Relaxed surfaces of Mg2AgGa3 (Cmcm)

Miller indices refer to the conventional cell with roughly a = 5.4 Å, b = 9.2 Å, c = 8.7 Å. A slab's termination, or an adsorbate's site, needn't be the most stable one. Unless it was free, the lattice is the bulk crystal's, which may come from another functional.

A (101) slab (10 Ag, 30 Ga and 20 Mg atoms), relaxed in r2SCAN with the first 18 atoms held:
60
Lattice="9.2899 0 0 0 10.0858 0 0 0 26.0346" pbc="T T F"
Mg 6.239 0.448 10.989
Mg 7.696 5.491 10.989
Ag 1.642 1.746 11.854
Ag 3.003 6.789 11.854
Mg 6.239 3.044 12.719
Mg 7.696 8.087 12.719
Ga 3.919 1.02 12.944
Ga 0.726 6.063 12.944
Ga 0 3.493 13.017
Ga 4.645 8.536 13.017
Ga 8.564 0.923 13.09
Ga 5.371 5.966 13.09
Mg 3.051 3.941 13.316
Mg 1.594 8.984 13.316
Ag 6.287 0.196 14.181
Ag 7.648 5.239 14.181
Mg 1.594 1.494 15.045
Mg 3.051 6.537 15.045
Ag 1.739 4.638 7.799
Ga 4.127 3.868 7.969
Mg 7.733 0.904 8.297
Ga 8.647 3.79 8.264
Mg 6.279 5.988 8.258
Ga 0.018 6.508 8.333
Ga 5.155 8.864 8.282
Ga 0.901 9.132 8.332
Ga 4.583 1.265 8.446
Mg 1.653 1.875 8.679
Mg 3.025 6.955 8.695
Ag 6.307 3.253 9.397
Ag 7.625 8.336 9.352
Mg 3.078 9.584 10.407
Mg 1.576 4.517 10.536
Ga 3.942 2.48 10.729
Ga 8.527 2.585 10.67
Ga 4.668 5.018 10.679
Ga 0.697 7.517 10.74
Ga 5.43 7.624 10.663
Ga 9.24 10.032 10.767
Ga 5.348 4.505 15.305
Ga 0.05 7.039 15.268
Ga 8.593 9.554 15.295
Ga 4.622 1.968 15.356
Ga 0.763 4.4 15.365
Ga 3.86 9.447 15.372
Mg 7.713 2.468 15.499
Mg 6.211 7.487 15.628
Ag 2.983 3.733 16.638
Ag 1.665 8.735 16.683
Mg 6.265 0.031 17.339
Mg 7.637 5.11 17.355
Ga 4.707 5.72 17.589
Ga 9.272 0.477 17.702
Mg 1.557 6.082 17.738
Ga 8.389 7.939 17.703
Mg 3.011 0.997 17.777
Ga 0.643 3.195 17.771
Ga 4.135 8.207 17.753
Ga 5.163 3.117 18.066
Ag 7.551 2.348 18.236

A (111) slab (12 Ag, 36 Ga and 24 Mg atoms), relaxed in r2SCAN with the first 26 atoms held:
72
Lattice="9.9923 0 0 -2.7536 10.4877 0 0 0 26.8828" pbc="T T F"
Mg 4.02 3.958 11.361
Mg 2.643 9.202 11.361
Mg 9.026 2.449 12.014
Mg 7.65 7.693 12.014
Ga 6.041 1.735 12.07
Ga 4.664 6.979 12.07
Ga 3.525 0.926 12.461
Ga 2.149 6.169 12.461
Ga 1.01 0.116 12.851
Mg 6.64 4.646 12.907
Ga -0.367 5.36 12.851
Mg 5.263 9.89 12.907
Mg 1.654 3.137 13.56
Mg 0.277 8.381 13.56
Ag 4.525 2.642 14.236
Ag 3.148 7.886 14.236
Ga 3.833 5.177 14.281
Ga 2.456 10.421 14.281
Ga 7.051 1.851 14.541
Ga 5.674 7.095 14.541
Ag 9.577 1.06 14.846
Ga 8.892 3.77 14.801
Ag 8.2 6.304 14.846
Ga 7.515 9.013 14.801
Mg 2.455 0.565 15.522
Mg 1.078 5.809 15.522
Mg 5.394 7.096 7.646
Ga 7.438 5.031 7.787
Ga 6.122 9.936 7.864
Mg 1.623 0.391 8.147
Mg 0.292 5.582 8.129
Ga 4.725 4.371 8.248
Ga 2.28 3.304 8.309
Ga 0.951 8.619 8.346
Ga 3.54 9.171 8.328
Mg 9.278 2.585 8.728
Mg -1.919 7.824 8.85
Mg 4.469 1.142 9.369
Mg 3.074 6.458 9.533
Ga 6.581 3.215 9.755
Ag 7.31 0.693 9.938
Ga 5.384 8.547 10.217
Ag 6.082 5.833 10.294
Ga 9.894 0.01 10.492
Ga 8.561 5.086 10.455
Ga 1.834 1.874 10.65
Ag 1.193 4.362 10.695
Ga 0.415 7.1 10.651
Ag -0.22 9.601 10.725
Mg 6.081 4.405 16.138
Ga 3.094 3.6 16.21
Ga 1.718 8.835 16.239
Mg 4.708 9.635 16.171
Ga -0.746 8.11 16.54
Ga 0.548 2.902 16.754
Ga 6.648 7.306 16.907
Ga 8.034 2.031 17.008
Mg 5.019 1.354 17.295
Mg 3.691 6.681 17.448
Mg -1.244 5.141 17.714
Mg 0.082 0.084 17.805
Ag 1.598 4.906 18.184
Ag 0.09 10.02 18.281
Ga 2.391 2.092 18.509
Ga 2.781 9.223 18.624
Ag 6.613 3.277 18.745
Ga 4.122 4.048 18.704
Ga 0.914 7.339 18.761
Ag 5.422 8.619 18.83
Ga 7.299 0.623 19.133
Ga 6.129 5.873 19.074
Mg -1.822 7.965 19.294

A (201) slab (8 Ag, 24 Ga and 16 Mg atoms), relaxed in r2SCAN with the first 18 atoms held:
48
Lattice="9.2899 0 0 4.6449 8.847 0 0 0 24.6012" pbc="T T F"
Mg 7.696 8.336 10.429
Ga 0 0 10.599
Mg 6.239 0.511 10.769
Ga 10.016 6.442 11.179
Ag 1.642 1.991 11.262
Ga 5.371 6.387 11.345
Mg 6.239 3.47 11.755
Ga 9.29 3.982 11.925
Mg 3.051 4.493 12.096
Ga 3.919 1.577 12.505
Ag 7.648 5.973 12.589
Ga 8.564 1.521 12.672
Mg 12.341 7.452 13.081
Ga 9.29 7.963 13.252
Mg 6.239 8.475 13.422
Ga 5.371 5.558 13.832
Ag 6.287 1.107 13.915
Ga 10.016 5.503 13.998
Ga 8.736 3.103 7.401
Ga 3.678 3.187 7.417
Ag 7.571 7.737 7.793
Mg 7.645 0.356 7.939
Ga 4.66 0.822 7.975
Mg 1.52 1.314 8.214
Ga 5.11 7.321 8.171
Ga 9.995 7.152 8.538
Ag 6.296 2.841 8.58
Mg 10.857 4.363 9.076
Ga 4.713 4.896 9.204
Mg 7.679 5.299 9.206
Ga 8.537 2.481 9.932
Ag 12.29 6.871 9.904
Ga 3.969 2.417 10.074
Mg 1.506 2.702 14.287
Ga 4.627 3.061 14.523
Mg 7.723 3.75 14.672
Ag 3.044 5.158 15.221
Ga 8.487 0.675 15.365
Mg 7.765 6.793 15.724
Ga 4.812 7.172 15.888
Mg 10.966 7.56 15.989
Ag 1.738 0.522 16.158
Ga 4.311 0.543 16.255
Ga 9.856 4.915 16.542
Ga 5.541 4.756 16.588
Mg 6.434 2.091 16.937
Ga 9.314 2.487 17.026
Mg 3.032 2.958 16.988
